Relaxed surfaces of TbPtIn (P-62m)

Miller indices refer to the conventional cell with roughly a = 7.6 Å, c = 3.9 Å. A slab's termination, or an adsorbate's site, needn't be the most stable one. Unless it was free, the lattice is the bulk crystal's, which may come from another functional.

A (11-21) slab (12 In, 12 Pt and 12 Tb atoms), relaxed in r2SCAN with the first 18 atoms held:
36
Lattice="8.5617 0 0 -1.668 8.3976 0 0 0 24.8861" pbc="T T F"
Pt 1.742 2.122 10.406
In 6.88 8.381 10.458
Tb 4.871 5.934 10.912
In 4.383 2.632 11.059
In 1.728 4.812 11.059
Tb 7.529 2.985 11.511
Tb 1.461 7.966 11.511
Pt 6.023 0.384 11.764
Pt -0.797 5.982 11.764
Pt 3.484 4.244 13.122
In 1.728 2.105 13.174
Tb 6.613 8.056 13.628
In 6.125 4.754 13.775
In 3.47 6.934 13.775
Tb 4.871 1.69 14.227
Tb 0.709 5.107 14.227
Pt 7.765 2.506 14.48
Pt 0.945 8.104 14.48
In 5.074 6.18 7.618
Pt 6.746 8.218 7.821
In 2.537 0.461 8.167
In -0.042 2.579 8.167
Tb 3.118 3.798 8.35
Tb 5.79 0.768 8.849
Tb -0.374 5.828 8.849
Pt 5.989 3.816 9.026
Pt 2.576 6.617 9.026
Pt 5.258 6.405 15.853
In 3.524 4.293 16.061
Tb 1.543 1.879 16.248
In 7.039 0.609 16.695
In -0.774 7.023 16.695
Tb 6.692 3.879 16.78
Tb 2.501 7.32 16.78
Pt 4.552 1.828 16.917
Pt 0.906 4.821 16.917

A (30-32) slab (24 In, 24 Pt and 24 Tb atoms), relaxed in r2SCAN:
72
Lattice="7.6412 0 0 0 17.5894 0 0 0 26.1936" pbc="T T F"
In 2.913 4.82 7.575
Tb 1.499 1.921 7.921
Tb 0.805 7.4 8.142
In 1.888 16.171 8.057
Pt 0.206 4.512 8.201
Pt 3.653 7.291 8.151
In 2.993 9.985 8.187
Pt 0.196 10.355 8.3
Tb 1.59 12.916 8.575
In 6.699 15.032 8.945
In 5.732 8.777 9.224
Tb 5.47 12.059 9.254
Pt 7.591 17.577 9.436
In 6.453 2.505 9.547
Pt 3.688 2.854 9.47
Pt 3.849 14.59 9.489
Tb 4.541 17.483 9.513
Tb 5.36 5.492 9.741
Tb 1.491 4.527 10.631
In 2.8 7.523 10.703
Pt 7.617 7.14 10.862
Pt 3.876 10.054 10.901
Pt 0.013 12.974 10.949
In 1.943 1.187 10.956
Tb 0.71 10.045 10.974
In 2.885 12.584 11.346
Tb 1.554 15.495 11.301
Tb 5.376 14.647 12.041
In 6.661 17.555 12.025
Tb 4.508 2.543 12.296
Pt 7.58 2.535 12.262
Pt 3.799 5.458 12.34
Pt 3.822 17.187 12.336
In 5.775 11.367 12.426
Tb 5.355 8.063 12.621
In 6.633 5.114 12.685
In 2.812 10.04 13.509
Tb 1.534 7.091 13.572
In 1.954 3.787 13.767
Pt 7.62 9.696 13.853
Tb 0.688 12.611 13.897
Pt 3.76 12.619 13.931
Pt 0.002 15.557 13.857
Tb 1.555 0.507 14.152
In 2.841 15.189 14.168
In 6.706 2.57 14.847
Tb 5.375 17.248 14.893
Pt 3.833 2.18 15.244
Tb 4.531 5.109 15.219
In 5.764 13.967 15.238
Pt 0.055 5.1 15.293
Pt 3.797 8.014 15.332
In 6.621 7.631 15.49
Tb 5.312 10.627 15.563
Tb 1.54 9.661 16.452
In 2.632 12.648 16.646
Pt 0.029 0.564 16.704
Pt 7.508 12.299 16.723
Tb 0.72 15.26 16.68
Pt 3.77 15.166 16.758
Tb 1.649 3.095 16.94
In 1.912 6.377 16.97
In 2.878 0.122 17.248
Tb 5.411 2.238 17.619
Pt 4.017 4.799 17.893
In 6.813 5.169 18.006
Pt 7.473 7.863 18.043
Pt 4.027 10.642 17.993
Tb 4.626 7.754 18.052
In 5.709 16.572 18.137
Tb 5.32 13.232 18.273
In 6.734 10.334 18.619

A (10-11) slab (12 In, 12 Pt and 12 Tb atoms), relaxed in r2SCAN with the first 14 atoms held:
36
Lattice="7.6412 0 0 3.8206 7.6619 0 0 0 28.411" pbc="T T F"
In 10.47 7.152 11.891
Pt 7.641 6.73 12.137
Tb 4.532 1.946 12.693
Pt 7.641 1.946 12.693
Pt 3.821 4.825 13.249
In 6.65 4.403 13.495
Tb 5.375 7.283 14.05
In 1.983 2.92 14.361
Tb 9.196 6.218 14.671
In 6.65 1.436 15.226
Pt 3.821 1.015 15.473
Tb 4.532 3.893 16.029
Pt 7.641 3.893 16.029
Pt 3.821 6.771 16.584
In 5.821 6.443 7.844
Tb 1.514 2.319 8.226
In 2.948 5.207 8.519
Pt 7.825 4.803 8.894
Pt 0.013 0.017 9.286
Tb 8.454 7.61 9.445
Pt 3.727 2.792 9.946
In 6.545 2.483 9.965
Tb 5.359 5.265 10.799
In 1.956 0.9 11.047
Tb 9.164 4.234 11.364
In 6.671 6.357 16.792
Tb 1.546 1.611 17.319
In 9.607 4.924 17.674
Tb 5.4 0.489 18.052
In 6.516 3.384 18.68
Pt 3.721 3.016 18.8
Tb 4.616 5.902 19.23
Pt 7.613 5.872 19.351
Pt 7.88 1.134 19.691
In 2.941 0.598 20.222
Tb 9.111 3.537 20.435

A (20-21) slab (30 In, 30 Pt and 30 Tb atoms), relaxed in r2SCAN with the first 28 atoms held:
90
Lattice="10.8648 0 0 5.4907 14.3064 0 0 0 27.9432" pbc="T T F"
Tb 7.677 1.223 11.927
Pt 9.55 3.588 11.878
Tb 4.99 8.377 11.927
Pt 6.863 10.741 11.878
In 12.993 6.844 12.715
In 10.306 13.997 12.715
Tb 9.83 6.113 13.504
Tb 7.143 13.266 13.504
Pt 6.863 6.659 13.553
Pt 15.041 13.813 13.553
In 7.561 3.899 13.924
In 4.874 11.053 13.924
In 2.723 2.082 14.02
Pt 5.491 2.063 13.972
Tb 4.397 4.973 13.972
In 10.901 9.235 14.02
Pt 13.668 9.216 13.972
Tb 12.575 12.126 13.972
Tb 10.423 2.255 14.44
Pt 12.296 4.619 14.39
Tb 7.736 9.408 14.44
Pt 9.609 11.772 14.39
In 7.561 0.722 15.228
In 4.874 7.875 15.228
Tb 12.575 7.144 16.016
Tb 9.888 14.298 16.016
Pt 1.431 0.538 16.065
Pt 9.609 7.691 16.065
In 7.26 4.862 7.848
Tb 4.201 4.006 8.662
In 5.27 7.114 8.655
Tb 12.458 11.131 8.692
In 1.977 1.625 8.768
Pt 12.208 4.377 8.805
In 10.159 8.821 8.77
Pt 9.57 11.577 8.81
In 13.464 14.283 8.755
Pt 7.967 7.184 9.043
Pt 10.606 0.034 9.105
Tb 9.661 2.793 9.095
Tb 6.977 9.95 9.096
Pt 6.735 2.505 9.343
Tb 4.921 0.11 9.493
Tb 13.065 7.249 9.484
Pt 4.034 9.526 9.484
In 10.162 5.828 10.042
In 7.483 13.003 10.019
Tb 15.22 12.235 10.943
Pt 4.079 5.613 11.018
Pt 12.274 12.761 11.016
Tb 7.04 5.102 11.06
Pt 2.753 0.983 11.444
In 4.807 2.819 11.443
Pt 10.926 8.119 11.44
Tb 1.646 3.913 11.492
In 12.957 9.991 11.474
Tb 9.813 11.081 11.492
In 10.881 1.052 11.58
In 8.195 8.211 11.56
In 10.272 4.906 16.383
In 7.589 12.065 16.362
Tb 15.338 13.147 16.448
In 5.506 3.079 16.501
Pt 8.264 3.051 16.498
Tb 7.17 5.999 16.456
Pt 5.588 10.199 16.5
In 13.695 10.27 16.469
Tb 2.322 3.325 16.887
Pt 4.22 5.662 16.922
Pt 12.38 12.805 16.932
Tb 10.516 10.471 16.994
In 10.337 1.812 17.908
In 7.674 8.995 17.918
Tb 7.201 0.976 18.457
Tb 4.559 8.128 18.454
Pt 12.55 8.643 18.463
Pt 4.251 1.576 18.6
Tb 10.072 7.019 18.844
Pt 8.446 11.484 18.839
Tb 7.333 14.178 18.85
Pt 11.144 4.277 18.894
Pt 7.096 6.567 19.141
Pt 15.192 13.661 19.13
In 8.423 4.066 19.177
In 5.711 11.213 19.171
In 10.468 13.172 19.176
Tb 5.204 4.377 19.277
In 2.349 6.008 19.293
Tb 13.3 11.453 19.253
In 2.338 3.012 20.103
